Relaxed structures from a DFT study of an O vacancy near the interface of amorphous HfO2 on monolayer MoS2

They can include metastable forms and reference structures, such as a clean host or a free molecule. Learned potentials proposed many of the starting structures, and made any amorphous part.

A reaction's end (H9Hf46Mo16O95S32, charge +1), relaxed in r2SCAN+rVV10:
198
Lattice="12.6898 0 0 0 10.9897 0 0 0 19.6023" pbc="T T T"
S 1.33 1.421 1.538
S 4.48 1.429 1.538
S 7.652 1.423 1.505
S 10.855 1.432 1.543
S 9.271 4.149 1.523
S 6.067 4.162 1.523
S 12.444 4.152 1.527
S 1.337 6.911 1.513
S 7.657 6.914 1.495
S 10.852 6.897 1.482
S 2.925 9.681 1.522
S 6.069 9.681 1.543
S 9.261 9.69 1.509
S 12.456 9.674 1.485
S 2.905 4.161 1.561
S 4.471 6.935 1.551
Mo 9.25 6 3.046
Mo 10.865 8.739 3.022
Mo 2.905 0.508 3.099
Mo 6.075 0.514 3.088
Mo 9.241 0.515 3.066
Mo 12.434 0.488 3.079
Mo 1.323 3.245 3.11
Mo 4.497 3.253 3.102
Mo 7.666 3.256 3.063
Mo 10.851 3.262 3.097
Mo 2.909 5.999 3.097
Mo 6.081 6.004 3.068
Mo 12.437 5.997 3.062
Mo 1.335 8.744 3.059
Mo 7.661 8.744 3.053
Mo 4.496 8.76 3.095
S 1.301 1.398 4.641
S 7.66 1.434 4.633
S 10.818 1.406 4.638
S 6.098 4.182 4.628
S 9.246 4.185 4.626
S 12.43 4.192 4.646
S 1.324 6.92 4.632
S 4.509 6.92 4.64
S 7.675 6.922 4.606
S 10.83 6.919 4.583
S 9.269 9.633 4.562
S 12.437 9.629 4.593
S 2.902 9.657 4.645
S 6.098 9.664 4.645
S 4.495 1.42 4.657
S 2.922 4.173 4.67
H 8.932 10.121 6.664
H 11.348 7.389 6.848
H 8.967 3.39 7.062
O 2.442 2.003 7.215
O 12.042 2.55 7.335
O 11.891 10.64 7.301
O 9.11 10.778 7.349
H 6.294 5.429 7.371
O 12.155 7.467 7.378
Hf 10.704 1.157 7.487
O 6.679 6.299 7.563
O 1.589 4.719 7.711
O 3.64 6.586 7.658
O 5.347 3.838 7.751
O 4.288 9.79 7.832
O 8.88 2.824 7.852
O 1.886 9.747 7.99
Hf 3.075 0.493 8.321
O 5.15 1.111 8.284
Hf 1.011 2.792 8.315
Hf 3.617 4.7 8.254
O 11.06 4.915 8.356
Hf 12.648 9.255 8.427
O 7.534 8.995 8.468
Hf 6.66 2.595 8.561
Hf 0.093 5.824 8.552
Hf 3.245 8.203 8.652
Hf 5.955 10.231 8.842
O 1.292 7.465 9.079
Hf 7.177 7.08 9.24
O 7.462 0.702 9.254
O 1.038 1.077 9.308
O 10.403 0.748 9.411
O 9.088 6.413 9.372
O 10.672 8.855 9.411
Hf 9.071 10.074 9.393
O 7.441 4.325 9.541
O 3.085 3.085 9.572
Hf 9.578 4.405 9.566
O 5.275 8.056 9.576
O 0.712 4.143 10.088
O 3.638 5.482 10.175
O 3.167 0.132 10.32
H 4.822 2.467 10.394
O 12.123 6.497 10.393
O 0.435 9.633 10.379
O 5.793 2.566 10.506
O 11.053 3.22 10.594
O 3.041 8.24 10.779
O 8.406 8.528 10.839
O 5.794 10.543 10.786
Hf 10.169 7.367 10.919
O 8.443 2.613 11.006
O 6.511 6.188 11.083
Hf 1.122 0.444 11.196
Hf 0.86 7.831 11.2
Hf 10.265 1.561 11.306
Hf 2.504 3.997 11.279
Hf 4.605 6.903 11.299
O 8.825 10.928 11.312
O 10.157 5.353 11.368
Hf 7.057 1.038 11.489
Hf 6.956 4.211 11.609
Hf 12.073 4.709 11.704
Hf 4.027 10.144 11.865
O 1.366 5.61 11.955
O 11.982 0.723 12.146
O 1.708 2.237 12.093
O 11.623 8.207 12.11
O 5.232 8.556 12.483
O 2.092 10.262 12.519
Hf 8.231 9.282 12.771
O 4.633 0.631 12.969
O 6.819 2.484 13.038
O 9.252 7.397 12.999
O 8.258 4.683 13.071
O 3.765 6.488 13.124
O 1.515 7.915 13.054
O 7.176 10.909 13.234
O 9.788 1.714 13.285
O 12.3 3.58 13.361
O 2.815 4.037 13.511
O 9.94 9.828 13.496
O 12.139 6.145 13.654
Hf 1.79 6.101 13.995
Hf 11.163 0.363 14.126
Hf 1.337 2.595 14.145
Hf 11.033 7.951 14.063
O 6.033 5.928 14.168
Hf 8.536 3.015 14.33
Hf 5.018 7.722 14.342
Hf 8.058 6.302 14.438
O 7.169 8.318 14.41
Hf 1.598 9.467 14.404
Hf 5.883 0.89 14.486
Hf 4.629 4.47 14.46
O 12.246 9.604 14.514
O 1.731 0.555 14.671
O 3.558 9.087 14.827
O 4.758 2.494 15.123
Hf 11.569 4.79 15.201
O 10 6.179 15.158
O 12.447 1.765 15.323
O 0.961 4.564 15.29
O 1.333 7.536 15.386
O 10.19 3.275 15.473
O 7.81 4.535 15.53
O 3.437 5.851 15.452
O 7.505 1.791 15.555
O 5.682 10.302 15.677
O 10.177 0.541 15.796
O 9.945 8.709 15.867
O 2.274 2.614 16.088
O 5.234 7.786 16.367
O 11.995 6.528 16.453
O 7.847 6.936 16.49
O 5.284 4.513 16.569
Hf 7.07 8.891 16.617
O 1.639 9.681 16.637
Hf 1.287 0.726 16.717
Hf 3.893 9.518 16.848
Hf 11.233 2.083 17.038
Hf 4.233 2.465 17.105
Hf 10.179 7.121 17.129
O 8.075 10.532 17.134
O 11.854 4.077 17.156
O 3.339 0.537 17.291
Hf 1.239 3.99 17.289
Hf 0.824 7.735 17.267
O 12.076 0.127 17.383
Hf 7.207 5.068 17.355
Hf 3.808 6.007 17.448
Hf 10.258 10.191 17.351
Hf 7.74 1.546 17.536
O 1.641 5.927 17.835
O 3.055 7.923 17.796
O 5.793 1.57 17.918
O 11.606 8.482 17.93
O 0.562 2.213 18
O 3.257 4.008 18.04
O 7.831 3.43 18.149
O 5.64 9.43 18.144
O 9.753 1.262 18.182
O 9.172 5.655 18.219
O 8.944 8.524 18.24
O 5.665 6.065 18.51
H 5.825 10.276 18.578
H 9.544 4.902 18.694
H 5.82 6.772 19.15
H 8.822 8.4 19.189

A reaction's end (H9Hf46Mo16O95S32, charge +1), relaxed in r2SCAN+rVV10:
198
Lattice="12.6898 0 0 0 10.9897 0 0 0 19.6023" pbc="T T T"
S 1.268 1.371 1.53
S 4.422 1.378 1.532
S 7.597 1.377 1.503
S 10.793 1.385 1.539
S 6.008 4.117 1.516
S 9.21 4.109 1.519
S 12.382 4.109 1.52
S 1.276 6.865 1.51
S 4.413 6.883 1.546
S 7.6 6.871 1.499
S 10.791 6.857 1.484
S 2.864 9.63 1.52
S 6.011 9.627 1.543
S 9.198 9.644 1.52
S 12.39 9.626 1.487
S 2.843 4.113 1.552
Mo 9.193 5.956 3.048
Mo 10.802 8.695 3.032
Mo 12.372 0.445 3.077
Mo 2.845 0.459 3.095
Mo 6.018 0.465 3.085
Mo 9.184 0.471 3.07
Mo 1.262 3.197 3.102
Mo 4.437 3.205 3.095
Mo 7.607 3.21 3.061
Mo 10.791 3.216 3.092
Mo 2.849 5.951 3.093
Mo 6.022 5.956 3.068
Mo 12.376 5.953 3.061
Mo 1.274 8.697 3.06
Mo 4.436 8.708 3.096
Mo 7.602 8.698 3.062
S 1.24 1.352 4.637
S 7.601 1.388 4.633
S 10.762 1.366 4.636
S 6.035 4.131 4.628
S 9.187 4.138 4.626
S 12.37 4.146 4.641
S 1.264 6.872 4.632
S 4.446 6.867 4.642
S 7.615 6.872 4.613
S 10.773 6.871 4.591
S 2.842 9.61 4.646
S 6.034 9.618 4.649
S 9.208 9.592 4.576
S 12.378 9.587 4.599
S 4.435 1.373 4.653
S 2.86 4.122 4.662
H 8.931 10.123 6.689
H 11.282 7.402 6.923
O 2.39 1.954 7.132
H 8.961 3.403 7.128
O 12.022 2.561 7.269
O 11.861 10.655 7.28
H 6.293 5.459 7.391
O 12.132 7.49 7.375
O 9.095 10.801 7.356
Hf 10.681 1.186 7.51
O 6.669 6.341 7.551
O 1.584 4.751 7.673
O 3.626 6.621 7.714
O 5.331 3.889 7.777
O 4.288 9.825 7.823
O 8.917 2.84 7.921
O 1.875 9.789 7.978
Hf 1.009 2.81 8.243
Hf 3.082 0.536 8.32
O 5.138 1.128 8.292
Hf 3.625 4.728 8.298
O 11.077 4.934 8.341
Hf 12.632 9.285 8.414
Hf 0.102 5.844 8.549
O 7.538 8.997 8.493
Hf 3.226 8.263 8.648
Hf 6.575 2.618 8.696
Hf 5.957 10.237 8.853
O 1.281 7.5 9.066
O 7.464 0.717 9.266
O 1 1.122 9.294
Hf 7.193 7.046 9.261
O 10.425 0.757 9.425
O 2.949 3.105 9.45
O 9.13 6.46 9.362
O 10.678 8.88 9.414
Hf 9.071 10.09 9.408
O 7.481 4.46 9.543
Hf 9.602 4.418 9.567
O 5.281 8.095 9.582
O 0.709 4.19 10.068
O 3.134 0.143 10.316
O 3.747 5.388 10.271
O 12.129 6.521 10.399
O 0.428 9.653 10.365
O 5.928 2.632 10.579
O 11.109 3.244 10.587
O 3.027 8.247 10.756
O 5.774 10.594 10.787
Hf 10.181 7.387 10.924
O 8.42 8.553 10.855
O 8.544 2.701 10.994
O 6.48 6.21 11.115
Hf 1.115 0.454 11.168
Hf 2.464 3.961 11.209
Hf 0.856 7.859 11.196
Hf 10.298 1.596 11.308
Hf 4.596 6.981 11.289
O 8.848 10.967 11.317
O 10.162 5.371 11.374
Hf 7.065 1.086 11.451
Hf 6.974 4.187 11.572
Hf 12.082 4.737 11.708
O 1.393 5.607 11.943
Hf 4.028 10.223 11.884
O 1.719 2.237 12.081
O 11.64 8.238 12.115
O 12.003 0.739 12.158
H 5.209 4.312 12.513
O 5.217 8.614 12.475
O 2.076 10.264 12.506
Hf 8.261 9.322 12.772
O 4.581 0.675 13.031
O 9.275 7.421 13.004
O 1.544 7.913 13.043
O 6.898 2.461 13.053
O 8.253 4.7 13.082
O 3.824 6.506 13.142
O 7.139 10.901 13.199
O 9.821 1.735 13.292
O 12.327 3.592 13.356
O 2.853 4.046 13.488
O 9.966 9.855 13.509
O 12.154 6.158 13.64
Hf 1.823 6.101 13.975
Hf 11.195 0.386 14.125
Hf 1.374 2.611 14.134
Hf 11.054 7.969 14.064
Hf 8.562 3.034 14.327
O 6.05 5.977 14.257
Hf 5.069 7.782 14.335
Hf 8.083 6.315 14.433
O 7.198 8.346 14.405
Hf 1.618 9.473 14.393
Hf 5.919 0.916 14.475
Hf 4.658 4.511 14.486
O 12.27 9.615 14.525
O 1.755 0.565 14.666
O 3.578 9.108 14.827
O 4.813 2.534 15.138
Hf 11.595 4.805 15.194
O 10.021 6.195 15.159
O 12.482 1.783 15.326
O 0.984 4.573 15.276
O 1.369 7.54 15.375
O 10.224 3.292 15.478
O 7.845 4.552 15.547
O 3.422 5.819 15.48
O 7.54 1.808 15.567
O 5.718 10.317 15.666
O 10.209 0.561 15.801
O 9.965 8.731 15.87
O 2.314 2.63 16.078
O 12.019 6.551 16.435
O 5.253 7.817 16.369
O 7.874 6.966 16.496
O 5.305 4.538 16.599
Hf 7.096 8.922 16.614
O 1.662 9.693 16.634
Hf 1.314 0.741 16.708
Hf 3.913 9.531 16.844
Hf 11.265 2.106 17.034
Hf 4.263 2.478 17.109
Hf 10.202 7.138 17.124
O 11.887 4.101 17.156
O 8.104 10.554 17.157
O 3.365 0.552 17.29
Hf 1.272 4.006 17.274
Hf 0.851 7.747 17.252
Hf 10.289 10.21 17.345
O 12.105 0.148 17.395
Hf 7.228 5.098 17.357
Hf 7.77 1.575 17.54
Hf 3.826 6.017 17.458
O 1.66 5.94 17.844
O 3.078 7.939 17.802
O 5.819 1.574 17.93
O 11.638 8.493 17.927
O 0.6 2.234 17.995
O 3.28 4.016 18.056
O 5.664 9.474 18.142
O 9.781 1.302 18.186
O 7.827 3.458 18.175
O 9.202 5.67 18.223
O 8.985 8.541 18.248
O 5.688 6.116 18.521
H 5.843 10.349 18.522
H 9.578 4.897 18.661
H 5.852 6.889 19.074
H 8.875 8.423 19.197

A reaction's end (H9Hf46Mo16O95S32, charge +1), relaxed in HSE06+D3(BJ):
198
Lattice="12.6898 0 0 0 10.9897 0 0 0 19.6023" pbc="T T T"
S 1.206 1.33 1.549
S 4.37 1.336 1.547
S 7.548 1.337 1.536
S 5.958 4.078 1.538
S 12.319 4.072 1.545
S 1.215 6.826 1.531
S 7.549 6.834 1.534
S 10.733 6.823 1.524
S 2.804 9.588 1.538
S 12.325 9.588 1.52
S 10.733 1.345 1.573
S 2.785 4.071 1.562
S 9.154 4.076 1.551
S 4.361 6.841 1.56
S 5.958 9.583 1.563
S 9.136 9.599 1.565
Mo 2.789 0.42 3.09
Mo 5.961 0.423 3.085
Mo 9.128 0.432 3.088
Mo 12.318 0.407 3.087
Mo 1.206 3.158 3.098
Mo 4.381 3.164 3.086
Mo 7.551 3.171 3.07
Mo 10.735 3.18 3.101
Mo 2.792 5.91 3.083
Mo 5.965 5.915 3.071
Mo 9.137 5.919 3.066
Mo 12.32 5.915 3.068
Mo 1.216 8.659 3.062
Mo 4.377 8.668 3.091
Mo 7.541 8.658 3.078
Mo 10.744 8.657 3.054
S 1.194 1.317 4.618
S 4.378 1.334 4.625
S 7.538 1.349 4.62
S 10.714 1.332 4.625
S 2.803 4.083 4.629
S 5.971 4.089 4.607
S 9.13 4.098 4.617
S 12.321 4.106 4.622
S 1.214 6.832 4.609
S 4.383 6.827 4.616
S 7.551 6.83 4.605
S 10.723 6.831 4.591
S 2.786 9.572 4.62
S 5.967 9.579 4.63
S 9.145 9.554 4.578
S 12.327 9.552 4.59
H 8.972 10.129 6.682
H 11.325 7.398 6.899
O 2.401 1.941 7.126
H 8.983 3.404 7.116
O 12.045 2.559 7.277
O 11.885 10.655 7.283
H 6.321 5.467 7.423
O 12.161 7.492 7.366
O 9.125 10.798 7.354
Hf 10.709 1.185 7.507
O 6.709 6.342 7.565
O 1.606 4.753 7.678
O 3.637 6.626 7.723
O 5.356 3.907 7.792
O 4.306 9.831 7.832
O 8.945 2.849 7.909
O 1.896 9.787 7.975
Hf 1.039 2.812 8.237
Hf 3.094 0.532 8.316
O 5.156 1.135 8.291
Hf 3.648 4.739 8.309
O 11.099 4.954 8.339
Hf 12.653 9.285 8.415
Hf 0.124 5.85 8.549
O 7.552 9.019 8.505
Hf 3.244 8.269 8.649
Hf 6.592 2.629 8.703
Hf 5.973 10.26 8.855
O 1.292 7.511 9.066
O 7.481 0.728 9.267
O 1.044 1.131 9.298
Hf 7.213 7.075 9.265
O 10.443 0.763 9.422
O 2.962 3.124 9.445
O 9.139 6.464 9.373
O 10.699 8.884 9.411
Hf 9.096 10.099 9.408
O 7.519 4.435 9.553
Hf 9.631 4.43 9.563
O 5.298 8.097 9.585
O 0.724 4.197 10.074
O 3.16 0.136 10.313
O 3.764 5.386 10.282
O 12.156 6.527 10.398
O 0.455 9.659 10.365
O 5.957 2.639 10.588
O 11.119 3.256 10.593
O 3.047 8.237 10.749
O 5.803 10.597 10.789
Hf 10.208 7.392 10.919
O 8.455 8.563 10.858
O 8.566 2.695 11.018
O 6.494 6.207 11.095
Hf 1.147 0.456 11.169
Hf 2.477 3.968 11.21
Hf 0.881 7.864 11.197
Hf 10.32 1.603 11.308
Hf 4.616 6.983 11.289
O 8.872 10.973 11.315
O 10.189 5.383 11.37
Hf 7.089 1.094 11.456
Hf 7.006 4.189 11.576
Hf 12.104 4.747 11.709
O 1.413 5.614 11.945
Hf 4.062 10.237 11.885
O 12.031 0.751 12.149
O 1.75 2.24 12.082
O 11.668 8.235 12.108
H 5.245 4.326 12.52
O 5.224 8.614 12.472
O 2.113 10.273 12.504
Hf 8.3 9.336 12.773
O 4.631 0.689 13.018
O 9.304 7.438 13.008
O 1.579 7.918 13.038
O 6.93 2.47 13.059
O 8.275 4.713 13.091
O 3.862 6.502 13.151
O 7.173 10.91 13.198
O 9.858 1.747 13.291
O 12.368 3.608 13.351
O 2.88 4.057 13.48
O 10.002 9.865 13.506
O 12.185 6.17 13.649
Hf 1.848 6.109 13.973
Hf 11.232 0.398 14.116
Hf 1.405 2.623 14.131
Hf 11.083 7.987 14.054
Hf 8.601 3.05 14.326
O 6.083 5.992 14.265
Hf 5.1 7.792 14.332
Hf 8.117 6.33 14.444
O 7.226 8.356 14.399
Hf 1.65 9.479 14.389
Hf 5.955 0.938 14.467
Hf 4.684 4.533 14.485
O 12.306 9.63 14.497
O 1.779 0.569 14.664
O 3.609 9.113 14.825
O 4.845 2.55 15.136
Hf 11.631 4.824 15.201
O 10.061 6.225 15.164
O 12.516 1.792 15.316
O 1.015 4.576 15.274
O 1.378 7.551 15.367
O 10.263 3.311 15.466
O 3.444 5.825 15.483
O 7.577 1.824 15.563
O 7.89 4.574 15.553
O 5.749 10.332 15.655
O 10.251 0.572 15.793
O 10.038 8.741 15.871
O 2.345 2.634 16.072
O 5.278 7.84 16.367
O 12.055 6.528 16.475
O 7.903 6.997 16.506
O 5.335 4.558 16.593
Hf 7.103 8.95 16.606
O 1.7 9.699 16.626
Hf 1.352 0.748 16.7
Hf 3.935 9.533 16.839
Hf 11.305 2.108 17.023
Hf 4.295 2.479 17.104
Hf 10.25 7.157 17.134
O 11.926 4.089 17.151
O 8.139 10.558 17.152
O 3.395 0.561 17.284
Hf 1.305 4.007 17.27
Hf 0.89 7.744 17.252
Hf 10.333 10.223 17.333
O 12.141 0.161 17.389
Hf 7.263 5.113 17.359
Hf 7.807 1.585 17.532
Hf 3.853 6.014 17.46
O 1.704 5.936 17.849
O 3.103 7.94 17.796
O 5.855 1.581 17.919
O 11.701 8.499 17.923
O 0.641 2.235 17.986
O 3.312 4.013 18.048
O 5.683 9.517 18.133
O 9.814 1.31 18.17
O 7.852 3.467 18.164
O 9.232 5.685 18.224
O 9.078 8.572 18.267
O 5.711 6.104 18.528
H 5.848 10.406 18.475
H 9.602 4.914 18.659
H 5.875 6.823 19.142
H 8.994 8.51 19.221

A reaction's end (H9Hf46Mo16O95S32, charge +1), relaxed in HSE06+D3(BJ):
198
Lattice="12.6898 0 0 0 10.9897 0 0 0 19.6023" pbc="T T T"
S 7.617 1.379 1.535
S 6.03 4.12 1.54
S 9.229 4.114 1.548
S 12.397 4.113 1.55
S 1.292 6.867 1.536
S 7.619 6.874 1.527
S 10.81 6.86 1.519
S 2.879 9.633 1.542
S 12.406 9.631 1.518
S 1.284 1.376 1.555
S 4.442 1.381 1.552
S 10.81 1.387 1.569
S 2.862 4.116 1.571
S 4.434 6.888 1.565
S 6.03 9.63 1.56
S 9.215 9.643 1.551
Mo 10.82 8.699 3.045
Mo 12.393 0.45 3.087
Mo 2.864 0.464 3.095
Mo 6.035 0.467 3.087
Mo 9.203 0.473 3.081
Mo 1.282 3.202 3.105
Mo 4.456 3.208 3.093
Mo 7.625 3.213 3.068
Mo 10.81 3.22 3.101
Mo 2.868 5.955 3.091
Mo 6.04 5.959 3.07
Mo 9.21 5.96 3.06
Mo 12.395 5.956 3.071
Mo 1.292 8.701 3.065
Mo 4.453 8.713 3.094
Mo 7.618 8.7 3.068
S 1.268 1.36 4.625
S 4.453 1.378 4.631
S 7.615 1.39 4.618
S 10.786 1.369 4.625
S 2.88 4.127 4.638
S 6.05 4.134 4.608
S 9.204 4.141 4.613
S 12.392 4.146 4.628
S 1.286 6.876 4.615
S 4.464 6.873 4.618
S 7.628 6.875 4.6
S 10.793 6.875 4.584
S 2.861 9.615 4.625
S 6.047 9.621 4.629
S 9.221 9.593 4.566
S 12.399 9.591 4.588
H 8.985 10.118 6.668
H 11.324 7.372 6.918
H 8.976 3.397 7.068
O 2.45 1.976 7.21
O 12.074 2.542 7.344
O 11.919 10.627 7.3
O 9.148 10.779 7.346
H 6.319 5.436 7.419
O 12.161 7.454 7.385
Hf 10.747 1.146 7.509
O 6.73 6.299 7.569
O 3.64 6.601 7.604
O 5.361 3.862 7.748
O 1.602 4.716 7.683
O 8.878 2.824 7.842
O 4.299 9.775 7.85
O 1.905 9.726 7.989
Hf 3.621 4.729 8.241
Hf 3.075 0.466 8.316
O 5.165 1.106 8.258
Hf 1.049 2.797 8.324
O 11.06 4.928 8.382
Hf 12.668 9.24 8.44
O 7.543 9.015 8.473
Hf 6.662 2.605 8.553
Hf 0.109 5.806 8.576
Hf 3.267 8.177 8.668
Hf 5.966 10.25 8.842
O 1.298 7.467 9.082
O 7.476 0.708 9.248
O 1.071 1.081 9.312
Hf 7.184 7.106 9.25
O 10.431 0.738 9.419
O 9.082 6.403 9.405
O 10.683 8.847 9.405
Hf 9.091 10.073 9.397
O 3.099 3.132 9.568
O 7.446 4.294 9.559
Hf 9.584 4.407 9.596
O 5.278 8.03 9.581
O 0.724 4.181 10.062
O 3.587 5.564 10.114
O 3.185 0.131 10.314
H 4.841 2.454 10.405
O 12.143 6.509 10.407
O 0.454 9.643 10.382
O 5.807 2.545 10.495
O 11.072 3.221 10.6
O 3.056 8.238 10.798
O 8.432 8.538 10.838
O 5.812 10.545 10.781
Hf 10.188 7.362 10.925
O 8.47 2.607 11.02
O 6.527 6.195 11.066
Hf 1.152 0.463 11.206
Hf 0.882 7.843 11.209
Hf 10.283 1.568 11.314
Hf 2.588 4.038 11.305
Hf 4.617 6.854 11.33
O 8.848 10.93 11.307
O 10.191 5.352 11.38
Hf 7.086 1.042 11.477
Hf 6.896 4.217 11.61
Hf 12.11 4.707 11.69
Hf 4.043 10.124 11.846
O 1.391 5.615 11.962
O 1.727 2.272 12.08
O 11.634 8.214 12.109
O 12.008 0.741 12.155
O 5.243 8.543 12.472
O 2.113 10.272 12.516
Hf 8.258 9.298 12.769
O 4.635 0.606 12.966
O 6.826 2.476 13.026
O 9.266 7.413 12.998
O 8.215 4.702 13.062
O 1.514 7.928 13.064
O 3.764 6.521 13.175
O 7.187 10.916 13.216
O 9.809 1.725 13.286
O 12.314 3.603 13.362
O 2.79 4.062 13.525
O 9.959 9.842 13.499
O 12.162 6.166 13.674
Hf 1.785 6.117 14.008
Hf 11.183 0.377 14.125
Hf 1.338 2.617 14.137
Hf 11.05 7.973 14.054
O 6.037 5.978 14.203
Hf 8.548 3.039 14.306
Hf 5.039 7.764 14.344
Hf 4.623 4.509 14.395
Hf 8.068 6.321 14.438
O 7.194 8.344 14.409
Hf 1.61 9.483 14.404
Hf 5.887 0.915 14.453
O 12.261 9.622 14.505
O 1.723 0.568 14.666
O 3.565 9.106 14.834
O 4.77 2.532 15.088
Hf 11.576 4.813 15.206
O 10.016 6.217 15.158
O 12.457 1.782 15.32
O 0.957 4.572 15.298
O 1.327 7.559 15.392
O 7.519 1.815 15.53
O 10.2 3.299 15.454
O 7.841 4.562 15.527
O 3.421 5.834 15.467
O 5.702 10.319 15.653
O 10.196 0.559 15.794
O 9.987 8.731 15.875
O 2.282 2.626 16.08
O 5.243 7.825 16.375
O 12.004 6.519 16.492
O 7.853 6.971 16.495
O 5.298 4.527 16.574
Hf 7.066 8.931 16.601
O 1.655 9.699 16.64
Hf 1.306 0.745 16.71
Hf 3.895 9.531 16.847
Hf 11.249 2.094 17.026
Hf 4.253 2.497 17.07
Hf 10.197 7.146 17.135
O 8.09 10.551 17.143
O 11.862 4.075 17.155
O 3.354 0.559 17.274
Hf 1.247 4.001 17.283
Hf 7.21 5.089 17.341
Hf 0.839 7.74 17.271
Hf 10.279 10.211 17.342
O 12.089 0.15 17.389
Hf 3.813 6.004 17.44
Hf 7.758 1.574 17.503
O 3.062 7.931 17.797
O 5.81 1.589 17.888
O 1.655 5.932 17.851
O 11.636 8.493 17.939
O 0.583 2.225 17.997
O 3.265 4.012 18.035
O 7.828 3.452 18.143
O 5.644 9.506 18.135
O 9.761 1.29 18.173
O 9.177 5.679 18.226
O 8.996 8.556 18.257
O 5.669 6.078 18.52
H 5.817 10.393 18.477
H 9.548 4.907 18.658
H 5.829 6.813 19.115
H 8.892 8.466 19.206
